Relaxed structures: WPd2

Biaxial strain was applied to WPd2 in the (001) plane. Positive strain is tensile. Indices refer to the conventional cell of the ordered crystal (Immm). On the cubic axes of the simpler crystal in which Pd and W aren't told apart, (001) is of the type {110}. The atoms and the rest of the lattice relaxed, so that the only stress is the imposed one.

WPd2 (Immm), relaxed in AM05 (VASP):
{"group": "Immm", "cell": {"a": 2.729, "b": 3.902, "c": 8.134}, "sites": [["Pd", "4i", 0, 0, 0.335], ["W", "2a", 0, 0, 0]]}

WPd2 (Immm), relaxed in r2SCAN+D3(BJ) (our DFT code):
{"group": "Immm", "cell": {"a": 2.741, "b": 3.92, "c": 8.169}, "sites": [["Pd", "4i", 0, 0, 0.3348], ["W", "2a", 0, 0, 0]]}

WPd2 (Immm), relaxed in r2SCAN-L (VASP):
{"group": "Immm", "cell": {"a": 2.769, "b": 3.967, "c": 8.257}, "sites": [["Pd", "4i", 0, 0, 0.3347], ["W", "2a", 0, 0, 0]]}

WPd2 (Immm), relaxed in HSEsol (our DFT code):
{"group": "Immm", "cell": {"a": 2.732, "b": 3.888, "c": 8.114}, "sites": [["Pd", "4i", 0, 0, 0.3347], ["W", "2a", 0, 0, 0]]}

WPd2 (Immm), relaxed in optB88-vdW (CP2K):
{"group": "Immm", "cell": {"a": 2.779, "b": 3.971, "c": 8.286}, "sites": [["Pd", "4i", 0, 0, 0.3352], ["W", "2a", 0, 0, 0]]}

WPd2 (Immm), +1% biaxial strain in the (001) plane, relaxed in r2SCAN (our DFT code):
{"group": "Immm", "cell": {"a": 2.78, "b": 3.979, "c": 8.149}, "sites": [["Pd", "4i", 0, 0, 0.3344], ["W", "2a", 0, 0, 0]]}

WPd2 (Immm), +1% biaxial strain in the (001) plane, relaxed in PBEsol (our DFT code):
{"group": "Immm", "cell": {"a": 2.769, "b": 3.954, "c": 8.108}, "sites": [["Pd", "4i", 0, 0, 0.3345], ["W", "2a", 0, 0, 0]]}

WPd2 (Immm), +1% biaxial strain in the (001) plane, relaxed in AM05 (VASP):
{"group": "Immm", "cell": {"a": 2.756, "b": 3.941, "c": 8.08}, "sites": [["Pd", "4i", 0, 0, 0.3346], ["W", "2a", 0, 0, 0]]}

WPd2 (Immm), +1% biaxial strain in the (001) plane, relaxed in r2SCAN+D3(BJ) (our DFT code):
{"group": "Immm", "cell": {"a": 2.768, "b": 3.959, "c": 8.114}, "sites": [["Pd", "4i", 0, 0, 0.3343], ["W", "2a", 0, 0, 0]]}

WPd2 (Immm), +1% biaxial strain in the (001) plane, relaxed in r2SCAN-L (VASP):
{"group": "Immm", "cell": {"a": 2.796, "b": 4.007, "c": 8.202}, "sites": [["Pd", "4i", 0, 0, 0.3343], ["W", "2a", 0, 0, 0]]}

WPd2 (Immm), +1% biaxial strain in the (001) plane, relaxed in HSE06 (our DFT code):
{"group": "Immm", "cell": {"a": 2.78, "b": 3.956, "c": 8.123}, "sites": [["Pd", "4i", 0, 0, 0.3343], ["W", "2a", 0, 0, 0]]}

WPd2 (Immm), +1% biaxial strain in the (001) plane, relaxed in HSEsol (our DFT code):
{"group": "Immm", "cell": {"a": 2.76, "b": 3.927, "c": 8.061}, "sites": [["Pd", "4i", 0, 0, 0.3342], ["W", "2a", 0, 0, 0]]}

WPd2 (Immm), +2% biaxial strain in the (001) plane, relaxed in r2SCAN (our DFT code):
{"group": "Immm", "cell": {"a": 2.807, "b": 4.018, "c": 8.097}, "sites": [["Pd", "4i", 0, 0, 0.3338], ["W", "2a", 0, 0, 0]]}

WPd2 (Immm), +2% biaxial strain in the (001) plane, relaxed in PBEsol (our DFT code):
{"group": "Immm", "cell": {"a": 2.796, "b": 3.993, "c": 8.059}, "sites": [["Pd", "4i", 0, 0, 0.3341], ["W", "2a", 0, 0, 0]]}

WPd2 (Immm), +2% biaxial strain in the (001) plane, relaxed in AM05 (VASP):
{"group": "Immm", "cell": {"a": 2.783, "b": 3.98, "c": 8.03}, "sites": [["Pd", "4i", 0, 0, 0.3341], ["W", "2a", 0, 0, 0]]}

WPd2 (Immm), +2% biaxial strain in the (001) plane, relaxed in r2SCAN+D3(BJ) (our DFT code):
{"group": "Immm", "cell": {"a": 2.796, "b": 3.998, "c": 8.063}, "sites": [["Pd", "4i", 0, 0, 0.3338], ["W", "2a", 0, 0, 0]]}

WPd2 (Immm), +2% biaxial strain in the (001) plane, relaxed in r2SCAN-L (VASP):
{"group": "Immm", "cell": {"a": 2.824, "b": 4.046, "c": 8.15}, "sites": [["Pd", "4i", 0, 0, 0.3338], ["W", "2a", 0, 0, 0]]}

WPd2 (Immm), +2% biaxial strain in the (001) plane, relaxed in HSE06 (our DFT code):
{"group": "Immm", "cell": {"a": 2.807, "b": 3.996, "c": 8.074}, "sites": [["Pd", "4i", 0, 0, 0.3337], ["W", "2a", 0, 0, 0]]}

WPd2 (Immm), +2% biaxial strain in the (001) plane, relaxed in HSEsol (our DFT code):
{"group": "Immm", "cell": {"a": 2.787, "b": 3.966, "c": 8.012}, "sites": [["Pd", "4i", 0, 0, 0.3337], ["W", "2a", 0, 0, 0]]}

WPd2 (Immm), +3% biaxial strain in the (001) plane, relaxed in r2SCAN (our DFT code):
{"group": "Immm", "cell": {"a": 2.835, "b": 4.057, "c": 8.049}, "sites": [["Pd", "4i", 0, 0, 0.3333], ["W", "2a", 0, 0, 0]]}

WPd2 (Immm), +3% biaxial strain in the (001) plane, relaxed in PBEsol (our DFT code):
{"group": "Immm", "cell": {"a": 2.824, "b": 4.032, "c": 8.012}, "sites": [["Pd", "4i", 0, 0, 0.3336], ["W", "2a", 0, 0, 0]]}

WPd2 (Immm), +3% biaxial strain in the (001) plane, relaxed in AM05 (VASP):
{"group": "Immm", "cell": {"a": 2.811, "b": 4.019, "c": 7.983}, "sites": [["Pd", "4i", 0, 0, 0.3336], ["W", "2a", 0, 0, 0]]}

WPd2 (Immm), +3% biaxial strain in the (001) plane, relaxed in r2SCAN+D3(BJ) (our DFT code):
{"group": "Immm", "cell": {"a": 2.823, "b": 4.037, "c": 8.017}, "sites": [["Pd", "4i", 0, 0, 0.3333], ["W", "2a", 0, 0, 0]]}

WPd2 (Immm), +3% biaxial strain in the (001) plane, relaxed in r2SCAN-L (VASP):
{"group": "Immm", "cell": {"a": 2.852, "b": 4.086, "c": 8.103}, "sites": [["Pd", "4i", 0, 0, 0.3333], ["W", "2a", 0, 0, 0]]}

WPd2 (Immm), +3% biaxial strain in the (001) plane, relaxed in HSE06 (our DFT code):
{"group": "Immm", "cell": {"a": 2.835, "b": 4.035, "c": 8.028}, "sites": [["Pd", "4i", 0, 0, 0.3331], ["W", "2a", 0, 0, 0]]}

WPd2 (Immm), +3% biaxial strain in the (001) plane, relaxed in HSEsol (our DFT code):
{"group": "Immm", "cell": {"a": 2.814, "b": 4.005, "c": 7.967}, "sites": [["Pd", "4i", 0, 0, 0.3331], ["W", "2a", 0, 0, 0]]}

WPd2 (Immm), +3% biaxial strain in the (001) plane, relaxed in optB88-vdW (CP2K):
{"group": "Immm", "cell": {"a": 2.863, "b": 4.09, "c": 8.129}, "sites": [["Pd", "4i", 0, 0, 0.3337], ["W", "2a", 0, 0, 0]]}

WPd2 (Immm), +3% biaxial strain in the (001) plane, other dimensions held, relaxed in r2SCAN (our DFT code):
{"group": "Immm", "cell": {"a": 2.835, "b": 4.057, "c": 8.205}, "sites": [["Pd", "4i", 0, 0, 0.3342], ["W", "2a", 0, 0, 0]]}

WPd2 (Immm), +3% biaxial strain in the (001) plane, other dimensions held, relaxed in PBEsol (our DFT code):
{"group": "Immm", "cell": {"a": 2.824, "b": 4.032, "c": 8.162}, "sites": [["Pd", "4i", 0, 0, 0.3344], ["W", "2a", 0, 0, 0]]}

WPd2 (Immm), +3% biaxial strain in the (001) plane, other dimensions held, relaxed in AM05 (VASP):
{"group": "Immm", "cell": {"a": 2.811, "b": 4.019, "c": 8.134}, "sites": [["Pd", "4i", 0, 0, 0.3345], ["W", "2a", 0, 0, 0]]}

WPd2 (Immm), +3% biaxial strain in the (001) plane, other dimensions held, relaxed in r2SCAN+D3(BJ) (our DFT code):
{"group": "Immm", "cell": {"a": 2.823, "b": 4.037, "c": 8.169}, "sites": [["Pd", "4i", 0, 0, 0.3341], ["W", "2a", 0, 0, 0]]}

WPd2 (Immm), +3% biaxial strain in the (001) plane, other dimensions held, relaxed in r2SCAN-L (VASP):
{"group": "Immm", "cell": {"a": 2.852, "b": 4.086, "c": 8.257}, "sites": [["Pd", "4i", 0, 0, 0.3342], ["W", "2a", 0, 0, 0]]}

WPd2 (Immm), +3% biaxial strain in the (001) plane, other dimensions held, relaxed in HSE06 (our DFT code):
{"group": "Immm", "cell": {"a": 2.835, "b": 4.035, "c": 8.177}, "sites": [["Pd", "4i", 0, 0, 0.334], ["W", "2a", 0, 0, 0]]}

WPd2 (Immm), +3% biaxial strain in the (001) plane, other dimensions held, relaxed in HSEsol (our DFT code):
{"group": "Immm", "cell": {"a": 2.814, "b": 4.005, "c": 8.114}, "sites": [["Pd", "4i", 0, 0, 0.334], ["W", "2a", 0, 0, 0]]}
